Relaxed structures from a DFT study of one Bi atom on free-standing graphene with a divacancy whose 4 rim atoms each carry one H

They can include metastable forms and reference structures, such as a clean host or a free molecule. Learned potentials proposed many of the starting structures, and made any amorphous part.

A slab (BiC70H4, net moment 1 μB), relaxed in r2SCAN+rVV10:
75
Lattice="14.7285 0 0 -7.3642 12.7552 0 0 0 14" pbc="T T F"
H 13.689 0.134 4.98
H -6.729 11.957 5.133
C 5.438 12.354 5.271
C 6.753 10.247 5.381
C 7.978 10.907 5.374
C 5.49 10.968 5.351
C 11.659 0.34 5.593
C 6.745 8.843 5.582
C 4.28 10.26 5.564
C 5.517 8.137 5.667
C 7.975 8.147 5.685
C 4.286 8.845 5.664
C 9.198 8.859 5.744
C -5.543 10.28 5.694
C 1.83 10.271 5.749
C 3.06 10.977 5.652
C 3.061 12.393 5.687
C 9.204 0.352 5.791
C 9.215 1.768 5.81
C 11.683 1.764 5.824
C 10.457 2.472 5.83
C 6.756 6.021 5.802
C 9.208 6.022 5.822
C 5.523 6.729 5.781
C 7.98 6.726 5.766
C 10.434 6.737 5.835
C 3.065 8.145 5.775
C -4.3 8.154 5.821
C -3.079 8.87 5.832
C 1.833 8.858 5.789
C 0.607 10.983 5.815
C 0.611 12.404 5.834
C 6.753 0.358 5.905
C 6.759 1.774 5.928
C 7.988 2.477 5.865
C 7.986 3.899 5.863
C 10.445 3.896 5.873
C 6.76 4.606 5.876
C 9.214 4.604 5.851
C 11.664 4.61 5.899
C -3.068 6.03 5.873
C 4.297 6.026 5.878
C -1.845 6.742 5.89
C 0.61 6.737 5.931
C 3.07 6.733 5.876
C -1.851 8.16 5.855
C 0.607 8.154 5.854
C -0.619 8.864 5.852
C -3.086 10.296 5.876
C -0.621 10.28 5.856
C -4.315 11.013 5.927
C -1.85 10.991 5.906
C 5.532 2.486 6.024
C -1.838 3.906 6.006
C 5.532 3.901 5.968
C 4.305 4.611 5.988
C -0.614 6.035 5.96
C 1.841 6.028 5.974
C -1.842 12.406 5.957
C 4.305 0.351 6.132
C 12.899 2.486 6.075
C 3.084 3.912 6.133
C -0.611 4.618 6.06
C 1.846 4.623 6.115
C 4.309 1.786 6.181
C 0.618 3.925 6.191
C -4.277 12.398 6.243
C 3.1 2.513 6.303
C -0.614 1.861 6.423
C 0.6 2.521 6.434
C 1.872 1.823 6.623
H 14.082 0.821 6.703
C 1.951 0.378 6.765
H -6.344 12.604 6.856
Bi 2.151 1.233 9.02

A slab (BiC70H4, net moment 1 μB), relaxed in r2SCAN+rVV10:
75
Lattice="14.7285 0 0 -7.3642 12.7552 0 0 0 14" pbc="T T F"
H 13.719 0.106 5.513
C 5.466 10.961 5.843
C 5.447 12.342 5.761
C 5.502 8.119 5.939
C 4.25 10.249 5.938
H -6.786 11.97 5.947
C 11.654 0.341 6.014
C 6.748 6.013 6.036
C 5.513 6.713 6.001
C 7.975 6.721 6.049
C 7.967 8.134 6.043
C 4.269 8.838 5.97
C 6.727 8.808 5.969
C 6.707 10.226 6.015
C 3.039 10.975 6.005
C 9.198 0.352 6.148
C 7.982 3.892 6.132
C 6.754 4.599 6.104
C 9.213 4.599 6.147
C 4.285 6.017 6.086
C 9.207 6.016 6.123
C 3.057 6.728 6.113
C 3.047 8.143 6.054
C 1.821 8.859 6.107
C 1.814 10.272 6.088
C 3.053 12.395 6.062
C 6.745 0.357 6.248
C 6.754 1.775 6.22
C 9.214 1.766 6.155
C 11.682 1.759 6.232
C 7.985 2.477 6.162
C 10.455 2.467 6.197
C 5.527 3.898 6.18
C 10.441 3.893 6.21
C 4.295 4.61 6.192
C 11.661 4.61 6.247
C -3.075 6.027 6.226
C 1.833 6.032 6.228
C 0.601 6.743 6.24
C 10.427 6.732 6.181
C -4.308 8.152 6.227
C 0.594 8.156 6.192
C -0.632 8.866 6.24
C 9.195 8.859 6.191
C 7.919 10.936 6.243
C 0.592 10.986 6.179
C 0.602 12.401 6.19
C 5.531 2.488 6.268
C 3.076 3.921 6.348
C -0.623 6.04 6.293
C -1.851 6.744 6.255
C -1.858 8.161 6.26
C -3.09 8.871 6.289
C -5.54 10.27 6.326
C -0.637 10.284 6.253
C -1.86 10.994 6.343
C -1.847 12.41 6.338
C 4.305 1.79 6.424
C -1.838 3.91 6.364
C -0.615 4.623 6.393
C 1.844 4.629 6.359
C -3.099 10.291 6.383
C 4.301 0.374 6.463
C 3.09 2.518 6.513
C 12.906 2.491 6.476
C 0.62 3.933 6.498
C -4.328 10.998 6.495
C -4.289 12.438 6.672
C 1.893 1.835 6.813
C -0.604 1.887 6.829
C 0.621 2.544 6.77
C 1.956 0.462 6.998
H 14.112 0.857 7.139
H -6.271 12.741 7.421
Bi 6.88 10.822 8.487

A slab (BiC70H4, net moment 1 μB), relaxed in r2SCAN+rVV10:
75
Lattice="14.7285 0 0 -7.3642 12.7552 0 0 0 14" pbc="T T F"
H -6.755 11.92 4.984
H 13.69 0.15 5.134
C 7.953 10.884 5.272
C 6.726 10.237 5.352
C 5.47 10.97 5.381
C 5.428 12.361 5.374
C 6.718 8.834 5.564
C -5.563 10.264 5.595
C 4.258 10.26 5.581
C 11.645 0.337 5.695
C 7.952 6.718 5.749
C 5.489 8.132 5.662
C 7.949 8.136 5.652
C 4.26 8.844 5.664
C 9.174 8.845 5.688
C 3.039 10.978 5.685
C 3.044 12.393 5.745
C 9.183 0.351 5.823
C 9.192 1.766 5.834
C 6.727 6.014 5.789
C 9.18 6.014 5.815
C 5.493 6.724 5.773
C 10.408 6.728 5.833
C -4.325 8.145 5.792
C 3.038 8.145 5.778
C -3.105 8.861 5.811
C 1.808 8.859 5.8
C -3.117 10.289 5.833
C 1.807 10.271 5.766
C -4.342 10.998 5.827
C 0.583 10.983 5.823
C 0.589 12.402 5.838
C 6.728 0.356 5.877
C 6.733 1.771 5.893
C 11.666 1.767 5.927
C 7.964 2.474 5.857
C 10.431 2.473 5.876
C 5.501 3.895 5.931
C 7.958 3.893 5.853
C 10.415 3.891 5.906
C 6.73 4.6 5.855
C 9.184 4.6 5.856
C -3.095 6.025 5.903
C 4.268 6.023 5.873
C -1.871 6.738 5.925
C 3.042 6.732 5.874
C -1.877 8.154 5.864
C 0.58 8.155 5.873
C -0.645 8.863 5.863
C -0.648 10.279 5.852
C -1.877 10.991 5.876
C -1.868 12.404 5.902
C 4.274 0.359 6.009
C 5.505 2.483 5.96
C 4.272 4.607 5.971
C 11.637 4.605 5.955
C -0.641 6.031 6.018
C 1.813 6.031 5.981
C 0.584 6.738 5.962
C 4.277 1.778 6.061
C -1.877 3.901 6.129
C 3.053 3.908 6.11
C 1.818 4.625 6.125
C -4.325 12.412 6.077
C 3.062 2.496 6.188
C 12.847 2.493 6.241
C -0.636 4.622 6.174
C 0.598 3.939 6.296
C 1.89 0.397 6.424
C 1.856 1.779 6.43
C 0.615 2.532 6.617
H -6.36 12.608 6.707
H 14.061 0.805 6.849
C -0.675 1.875 6.76
Bi -0.032 2.469 9.016

A slab (BiC70H4, net moment 1 μB), relaxed in r2SCAN+rVV10:
75
Lattice="14.7285 0 0 -7.3642 12.7552 0 0 0 14" pbc="T T F"
H -6.774 11.939 5.516
C 6.75 10.218 5.839
C 7.956 10.894 5.764
H 13.748 0.112 5.939
C 4.27 8.828 5.938
C 6.74 8.809 5.931
C 5.518 6.713 6.046
C 3.047 8.135 6.005
C 5.509 8.119 5.962
C 7.975 8.123 6
C 1.823 8.854 6.048
C 4.254 10.234 5.969
C -5.542 10.268 6.021
C 5.492 10.925 6.011
C 3.05 10.97 6.049
C 4.288 6.015 6.109
C 6.751 6.009 6.098
C 3.059 6.723 6.089
C 7.978 6.71 6.08
C 0.595 8.153 6.121
C 9.197 8.845 6.065
C 1.822 10.271 6.062
C 0.596 10.984 6.141
C 9.204 0.349 6.236
C 6.747 0.354 6.239
C 5.529 3.895 6.237
C 7.984 3.889 6.235
C 4.297 4.607 6.226
C 6.756 4.596 6.184
C 9.214 4.594 6.249
C 1.834 6.029 6.199
C 9.208 6.009 6.174
C -1.85 6.741 6.232
C 0.602 6.739 6.193
C 10.429 6.726 6.192
C -4.305 8.145 6.155
C -1.858 8.158 6.178
C -3.088 8.867 6.17
C -0.631 8.862 6.152
C -3.101 10.292 6.214
C -0.634 10.282 6.168
C -4.329 11 6.245
C -1.86 10.993 6.23
C 5.502 12.33 6.24
C 0.606 12.399 6.196
C 3.064 12.396 6.197
C 11.654 0.341 6.327
C 6.756 1.772 6.261
C 9.217 1.763 6.293
C 5.532 2.484 6.296
C 7.986 2.475 6.261
C 10.441 3.89 6.342
C 11.661 4.609 6.341
C -3.073 6.024 6.254
C -0.621 6.038 6.279
C -1.849 12.408 6.263
C 4.295 0.367 6.377
C 4.301 1.783 6.401
C 10.451 2.465 6.383
C 3.077 3.916 6.362
C -0.612 4.627 6.432
C 1.848 4.629 6.354
C 11.679 1.755 6.495
C 3.086 2.507 6.503
C -1.837 3.915 6.467
C 0.626 3.94 6.52
C -4.306 12.426 6.488
C 12.906 2.508 6.673
C 1.925 0.425 6.838
C 1.883 1.815 6.777
C 0.633 2.561 6.818
C -0.588 1.928 6.998
H -6.325 12.654 7.149
H 14.161 0.941 7.415
Bi 5.929 11.374 8.484

A slab (BiC70H4, net moment 1 μB), relaxed in r2SCAN+rVV10:
75
Lattice="14.7285 0 0 -7.3642 12.7552 0 0 0 14" pbc="T T F"
H -6.751 11.911 5.484
H 13.681 0.174 5.609
C 7.97 10.868 5.745
C 6.742 10.199 5.786
C 6.741 8.792 5.929
C 5.514 10.92 5.894
C 5.515 8.095 6.016
C 7.977 8.103 6.013
C 4.291 8.809 6.044
C -5.54 10.242 6.023
C 4.302 10.232 6.033
C 6.751 5.982 6.126
C 5.52 6.685 6.107
C 7.979 6.689 6.097
C 3.065 8.112 6.149
C 9.2 8.818 6.076
C 5.548 12.351 6.112
C 7.985 3.866 6.237
C 6.755 4.571 6.206
C 9.209 4.574 6.24
C 4.294 5.986 6.202
C 9.207 5.989 6.18
C 3.065 6.696 6.221
C 10.431 6.705 6.21
C -4.301 8.12 6.179
C -3.077 8.837 6.217
C 1.84 8.828 6.198
C -3.089 10.262 6.25
C 1.845 10.25 6.206
C 3.073 10.956 6.177
C 6.756 0.33 6.301
C 9.216 0.324 6.326
C 6.757 1.744 6.299
C 9.221 1.745 6.316
C 7.991 2.449 6.279
C 5.529 2.453 6.331
C 5.527 3.867 6.276
C 10.439 3.871 6.323
C 4.3 4.576 6.296
C -3.069 6.003 6.295
C 1.839 5.994 6.344
C -1.845 6.712 6.331
C -1.848 8.129 6.27
C 0.613 8.124 6.27
C -0.617 8.836 6.274
C -0.619 10.253 6.276
C -4.318 10.971 6.251
C -1.848 10.963 6.294
C 0.615 10.959 6.267
C -1.839 12.381 6.315
C 0.622 12.375 6.293
C 3.08 12.369 6.308
C 4.304 0.336 6.403
C 11.681 0.321 6.381
C 4.298 1.752 6.433
C 10.45 2.457 6.364
C 3.075 3.877 6.442
C 11.66 4.589 6.36
C -0.615 6 6.437
C 0.615 6.709 6.353
C 11.691 1.76 6.515
C 3.077 2.473 6.55
C 1.845 4.582 6.477
C -4.299 12.392 6.492
C -1.854 3.892 6.574
C -0.614 4.6 6.617
C 0.627 3.878 6.698
C 1.862 1.773 6.835
C 12.859 2.502 6.783
C 1.932 0.372 6.856
C 0.642 2.497 6.997
H -6.314 12.586 7.152
C -0.677 1.987 7.555
Bi 6.168 12.654 8.358
H -0.766 2.525 8.516

A slab (BiC70H4, net moment 1 μB), relaxed in r2SCAN+rVV10:
75
Lattice="14.7285 0 0 -7.3642 12.7552 0 0 0 14" pbc="T T F"
H 13.679 0.161 5.559
H -6.702 11.928 5.557
C 6.728 10.213 5.782
C 5.479 10.935 5.782
C 6.722 8.808 5.934
C 4.265 10.227 5.934
C 7.959 10.892 5.861
C 5.452 12.34 5.863
C 5.492 8.098 5.972
C 4.265 8.807 5.972
C 4.273 5.984 6.144
C 6.729 5.977 6.124
C 3.044 6.693 6.143
C 5.498 6.687 6.07
C 7.956 6.687 6.134
C 3.04 8.106 6.069
C 7.952 8.107 6.07
C 1.81 8.817 6.123
C 1.812 10.235 6.132
C 3.043 10.941 6.069
C 11.651 0.299 6.177
C 6.731 4.564 6.21
C 9.181 5.982 6.231
C 0.586 8.113 6.211
C 9.172 8.821 6.186
C -5.568 10.241 6.174
C 0.589 10.943 6.226
C 3.051 12.355 6.186
C 6.728 0.318 6.32
C 9.186 0.311 6.264
C 6.736 1.731 6.329
C 9.198 1.73 6.279
C 7.967 2.437 6.283
C 10.435 2.439 6.326
C 5.502 3.859 6.279
C 7.962 3.858 6.255
C 10.418 3.853 6.34
C 4.28 4.571 6.259
C 9.185 4.565 6.272
C -3.091 5.987 6.329
C 1.816 5.993 6.259
C -1.87 6.7 6.337
C 0.59 6.695 6.282
C 10.409 6.697 6.272
C -4.325 8.112 6.266
C -1.875 8.118 6.285
C -3.102 8.831 6.279
C -0.642 8.825 6.254
C -0.641 10.238 6.268
C -3.107 10.257 6.32
C -1.874 10.95 6.332
C 0.593 12.364 6.266
C 11.679 1.729 6.413
C 5.5 2.441 6.385
C 3.054 3.872 6.397
C 1.824 4.582 6.398
C 11.641 4.565 6.384
C -0.638 5.984 6.392
C -4.344 10.98 6.407
C -1.869 12.365 6.374
C 4.271 0.308 6.556
C 4.282 1.745 6.552
C 3.06 2.477 6.599
C -1.87 3.854 6.566
C 0.613 3.889 6.603
C -0.631 4.582 6.56
C 12.855 2.443 6.72
C -4.313 12.355 6.712
C 1.843 1.814 6.917
C 0.648 2.504 6.919
C 1.979 0.411 7.43
C -0.634 1.919 7.434
Bi 7.239 12.535 8.115
H 2.42 0.524 8.438
H -0.754 2.356 8.443

A slab (BiC70H4, net moment 1 μB), relaxed in r2SCAN+rVV10:
75
Lattice="14.7285 0 0 -7.3642 12.7552 0 0 0 14" pbc="T T F"
Bi 5.723 12.021 5.287
H -6.78 11.86 7.223
H -0.381 1.032 7.261
C 5.463 10.888 7.59
C 7.946 10.855 7.598
C 5.483 12.315 7.649
C 6.734 10.192 7.697
C 11.643 0.341 7.787
C -0.525 1.94 7.801
C 4.24 10.216 7.817
C 11.688 1.763 7.886
C 12.927 2.51 7.944
C -5.552 10.257 7.926
C 3.042 10.962 7.911
C 3.054 12.395 7.865
C 9.199 0.353 7.973
C 9.219 1.767 8.02
C 10.458 2.469 8.011
C 5.505 8.121 8.04
C 4.265 8.826 7.999
C 6.733 8.807 7.951
C 0.602 12.404 8.047
C 6.745 0.36 8.095
C 6.759 1.778 8.123
C 7.99 2.478 8.101
C 7.986 3.892 8.148
C 10.446 3.89 8.126
C 7.977 6.714 8.146
C 7.969 8.126 8.056
C 9.191 8.844 8.067
C 1.819 10.273 8.061
C -4.336 11.001 8.102
C 0.592 10.989 8.093
C -1.852 12.413 8.125
C 4.289 0.375 8.164
C 4.306 1.791 8.207
C 3.096 2.521 8.244
C 5.537 2.491 8.188
C 0.64 2.567 8.192
C -1.833 3.912 8.194
C 5.532 3.902 8.214
C 6.76 4.601 8.187
C 9.216 4.596 8.159
C 11.662 4.61 8.208
C 4.291 6.03 8.246
C 6.752 6.015 8.171
C 9.208 6.012 8.185
C 5.519 6.723 8.164
C 10.427 6.73 8.219
C -4.309 8.149 8.182
C 3.046 8.145 8.157
C -1.862 8.167 8.25
C -3.093 8.871 8.19
C -0.635 8.872 8.232
C 1.821 8.862 8.163
C -3.108 10.296 8.156
C -0.638 10.29 8.168
C -1.866 11 8.16
C -4.317 12.436 8.22
H 6.352 12.697 8.15
C 1.873 1.828 8.275
C 3.081 3.931 8.297
C -0.617 4.636 8.312
C 4.304 4.621 8.264
C -3.075 6.028 8.259
C -0.625 6.051 8.337
C 3.063 6.739 8.27
C -1.855 6.751 8.291
C 0.601 6.753 8.339
C 0.593 8.165 8.259
C 1.889 0.451 8.406
C 0.623 3.957 8.357
C 1.853 4.645 8.382
C 1.837 6.049 8.356
H -6.388 12.73 8.713
